Relaxed point defects in In5Bi2 (C2/m)

Each is one defect in a periodic cell, named by the atoms that it adds and removes. Nearby atoms may have rearranged, and its site needn't be the most stable one. Unless it was free, the lattice is the bulk crystal's, which may come from another functional.

One interstitial H atom (Bi12HIn30), relaxed in r2SCAN+rVV10 with the lattice free:
43
Lattice="-3.6395 0 7.2045 8.4229 9.8172 0.0563 0 19.6343 0" pbc="T T T"
In 0.628 4.816 0.151
In 7.935 11.465 0.167
In 0.628 14.766 0.151
In 7.935 27.75 0.167
Bi 5.385 19.608 0.623
In 5.46 16.402 1.179
In 5.46 22.814 1.179
In 5.529 9.791 1.342
Bi 5.172 13.139 1.557
In 2.427 17.915 1.578
In 2.427 21.301 1.578
Bi 5.172 26.076 1.557
In 2.518 8.227 1.714
In 2.518 11.354 1.714
Bi -0.262 6.53 2.803
Bi -0.262 13.051 2.803
In 2.776 14.994 2.781
In 2.776 24.221 2.781
In -0.318 3.288 2.855
In -0.214 9.791 2.861
In -0.318 16.293 2.855
Bi -0.034 19.608 3.19
In 5.352 19.608 3.866
Bi 4.764 9.791 4.412
H 3.465 19.608 4.411
Bi 5.249 16.514 4.465
Bi 5.249 22.701 4.465
In 5.145 13.034 4.637
In 5.145 26.182 4.637
In 2.11 7.904 4.792
In 2.11 11.678 4.792
In 2.236 17.899 4.892
In 2.236 21.317 4.892
In 2.529 14.567 5.917
In 2.529 24.649 5.917
Bi -0.41 3.312 5.959
Bi -0.069 9.791 6.046
Bi -0.41 16.269 5.959
In -1.04 19.608 6.127
In -0.525 6.535 6.196
In -0.525 13.046 6.196
In 4.665 18.038 7.221
In 4.665 21.178 7.221
